Relaxed point defects in Cu15Si4 (I-43d)

Each is one defect in a periodic cell, named by the atoms that it adds and removes. Nearby atoms may have rearranged, and its site needn't be the most stable one. Unless it was free, the lattice is the bulk crystal's, which may come from another functional.

One interstitial H atom (Cu30HSi8), relaxed in r2SCAN with the lattice free:
39
Lattice="4.8087 4.8254 -4.8252 9.6173 9.6508 0.0001 0 -9.6507 9.6505" pbc="T T T"
Si 6.768 6.745 -2.796
Cu 8.741 8.293 -2.739
Cu 10.788 9.625 -2.376
Si 12.41 11.608 -1.963
Cu 4.408 3.723 -1.538
Cu 6.35 5.161 -1.031
Cu 12.834 9.262 -1.044
Cu 8.276 6.822 -0.809
Cu 10.912 7.587 -0.791
Cu 3.683 1.541 0.426
Cu 5.855 3.215 0.412
Cu 13.084 7.601 0.883
Cu 1.541 -0.388 1.104
Cu 8.025 5.162 1.117
Cu 9.566 7.241 1.243
Cu 11.616 5.705 1.274
Si 7.601 2.815 2.036
Cu 5.609 1.319 2.088
Cu 3.575 -0.026 2.449
H 10.788 4.799 2.45
Cu 5.608 -1.372 2.811
Cu 13.55 6.131 2.812
Si 1.959 -1.972 2.869
Cu 9.959 5.974 3.354
Cu 7.549 0.811 3.525
Cu 11.616 3.893 3.625
Cu 9.566 2.357 3.656
Si 5.19 0.393 4.395
Cu 5.855 -3.267 4.486
Cu 3.683 -1.593 4.473
Cu 7.2 -1.233 4.834
Cu 2.391 -3.645 4.89
Si 0.382 -5.271 5.329
Si 9.166 0.387 5.291
Cu 10.912 2.011 5.689
Cu 2.741 -5.689 6.199
Cu 4.408 -3.776 6.437
Cu 5.151 -1.201 6.37
Si 9.165 -0.439 9.258
